Relaxed point defects in CdGeI4 (P-3m1)

Each is one defect in a periodic cell, named by the atoms that it adds and removes. Nearby atoms may have rearranged, and its site needn't be the most stable one. Unless it was free, the lattice is the bulk crystal's, which may come from another functional.

One interstitial H atom (Cd9Ge9HI36, charge +1), relaxed in r2SCAN+rVV10:
55
Lattice="-6.3523 -11.0026 0 -12.7047 0 0 0 0 -13.7928" pbc="T T T"
Cd -16.855 -7.31 -13.763
Cd -6.355 -3.663 -13.772
Cd -12.685 -0.093 -13.768
Cd -8.448 -0.013 -13.763
Cd -4.246 -0.01 -13.763
I -10.567 -8.53 -12.092
I -8.493 -4.953 -12.088
I -12.719 -4.899 -12.099
I -4.24 -4.893 -12.053
I -2.126 -1.241 -12.052
I -14.798 -8.561 -12.031
I -10.585 -1.262 -12.031
I -6.361 -1.24 -12.033
I -6.303 -8.606 -11.864
H -5.327 -9.165 -10.352
I -17.019 -9.735 -8.792
I -12.709 -9.762 -8.644
I -8.537 -9.774 -8.639
I -14.852 -6.079 -8.646
I -10.625 -6.094 -8.646
I -6.39 -6.059 -8.639
I -12.756 -2.447 -8.648
I -8.487 -2.446 -8.646
I -4.271 -2.426 -8.641
Ge -10.601 -10.96 -6.928
Ge -12.727 -7.303 -6.896
Ge -8.524 -7.303 -6.875
Ge -4.271 -7.242 -6.865
Ge -10.621 -3.651 -6.902
Ge -6.4 -3.67 -6.939
Ge -2.134 -3.658 -6.929
Ge -8.39 -0.037 -6.85
Ge -0.098 -0.01 -6.869
I -14.851 -8.544 -5.174
I -6.374 -8.538 -5.165
I -12.731 -4.866 -5.178
I -8.487 -4.877 -5.158
I -4.268 -4.885 -5.153
I -10.606 -1.187 -5.178
I -6.432 -1.162 -5.155
I -10.603 -8.532 -5.149
I -2.117 -1.183 -5.147
I -10.684 -6.038 -1.855
I -14.841 -6.104 -1.767
I -12.708 -2.428 -1.764
I -12.687 -9.776 -1.721
I -8.413 -9.753 -1.655
I -6.346 -6.164 -1.651
I -8.464 -2.446 -1.714
I -4.241 -2.427 -1.736
I -16.938 -9.773 -1.643
Cd -8.684 -7.221 -0.184
Cd -12.729 -7.331 -0.03
Cd -10.602 -3.657 -0.014
Cd -2.124 -3.667 -0.03

One interstitial H atom (Cd9Ge9HI36, charge -1), loosely relaxed in r2SCAN+rVV10:
55
Lattice="-6.3523 -11.0026 0 -12.7047 0 0 0 0 -13.7928" pbc="T T T"
Cd -10.624 -3.729 -13.791
Cd -6.393 -3.735 -13.78
Cd -2.156 -3.721 -13.784
Cd -4.272 -0.064 -13.791
Cd -0.036 -0.06 -13.761
I -14.836 -8.606 -12.133
I -10.666 -8.609 -12.114
I -6.398 -8.603 -12.06
I -12.745 -4.986 -12.1
I -4.276 -4.962 -12.051
I -10.623 -1.292 -12.052
I -6.395 -1.278 -12.051
I -8.518 -4.964 -12.046
I -2.171 -1.286 -12.044
H -18.989 -10.93 -9.849
I -8.771 -9.597 -8.733
I -16.557 -9.51 -8.709
I -12.738 -2.762 -8.731
I -12.669 -9.707 -8.579
I -14.758 -6.067 -8.581
I -10.577 -6.07 -8.601
I -6.321 -6.071 -8.61
I -8.459 -2.379 -8.602
I -4.216 -2.399 -8.591
Ge -19.004 -10.948 -8.236
Ge -12.656 -7.272 -6.92
Ge -10.511 -10.96 -6.778
Ge -14.821 -10.948 -6.792
Ge -8.391 -7.311 -6.807
Ge -4.227 -7.294 -6.794
Ge -10.561 -3.56 -6.804
Ge -6.312 -3.603 -6.844
Ge -2.086 -3.566 -6.778
I -6.319 -8.529 -5.221
I -10.568 -1.165 -5.212
I -2.042 -1.147 -5.218
I -14.8 -8.512 -5.079
I -10.518 -8.518 -5.083
I -12.665 -4.808 -5.09
I -8.443 -4.838 -5.12
I -4.242 -4.815 -5.077
I -6.324 -1.206 -5.085
I -12.724 -9.852 -1.758
I -10.597 -6.155 -1.754
I -14.868 -6.145 -1.754
I -16.978 -9.843 -1.739
I -8.484 -9.849 -1.724
I -6.38 -6.163 -1.733
I -12.732 -2.478 -1.717
I -8.495 -2.499 -1.724
I -4.265 -2.492 -1.713
Cd -12.745 -7.392 -0.081
Cd -8.504 -7.405 -0.008
Cd -4.279 -7.398 -0.021
Cd -8.51 -0.067 -0.017

One interstitial H atom (Cd9Ge9HI36, atomic moments summing to 0.7 μB), loosely relaxed in r2SCAN+rVV10:
55
Lattice="-6.3523 -11.0026 0 -12.7047 0 0 0 0 -13.7928" pbc="T T T"
Cd -14.842 -3.711 -13.788
Cd -6.375 -3.698 -13.76
Cd -12.719 -0.03 -13.784
Cd -4.261 -0.024 -13.79
I -14.829 -8.58 -12.094
I -10.639 -8.583 -12.079
I -6.372 -8.55 -12.082
I -12.735 -4.952 -12.075
I -10.578 -1.271 -12.073
I -2.167 -1.272 -12.06
I -8.508 -4.923 -12.035
I -4.257 -4.935 -12.039
I -6.38 -1.247 -12.035
H -6.336 -10.977 -10.319
Ge -6.345 -10.976 -8.745
I -16.704 -9.631 -8.713
I -8.695 -9.639 -8.709
I -12.716 -2.676 -8.701
I -12.69 -9.726 -8.566
I -14.774 -6.101 -8.57
I -10.6 -6.101 -8.582
I -6.339 -6.065 -8.579
I -8.443 -2.432 -8.579
I -4.242 -2.441 -8.565
Ge -12.68 -7.301 -6.91
Ge -6.336 -3.64 -6.899
Ge -8.396 -7.284 -6.723
Ge -4.256 -7.277 -6.725
Ge -10.525 -3.605 -6.722
Ge -2.152 -3.616 -6.7
Ge -8.45 -0.019 -6.724
Ge -4.22 -0.03 -6.701
I -6.338 -8.562 -5.204
I -10.595 -1.192 -5.204
I -2.07 -1.184 -5.188
I -10.521 -8.55 -5.075
I -14.828 -8.547 -5.079
I -8.453 -4.866 -5.077
I -4.225 -4.864 -5.051
I -12.678 -4.827 -5.076
I -6.34 -1.202 -5.06
I -16.951 -9.806 -1.726
I -12.708 -9.813 -1.742
I -8.464 -9.8 -1.719
I -14.83 -6.13 -1.741
I -10.599 -6.131 -1.739
I -6.36 -6.128 -1.72
I -12.713 -2.459 -1.717
I -8.482 -2.469 -1.711
I -4.248 -2.466 -1.704
Cd -16.944 -7.355 -0.021
Cd -12.725 -7.367 -0.029
Cd -8.502 -7.353 -0.008
Cd -10.611 -3.714 -0.002
Cd -8.471 -0.023 -0.013
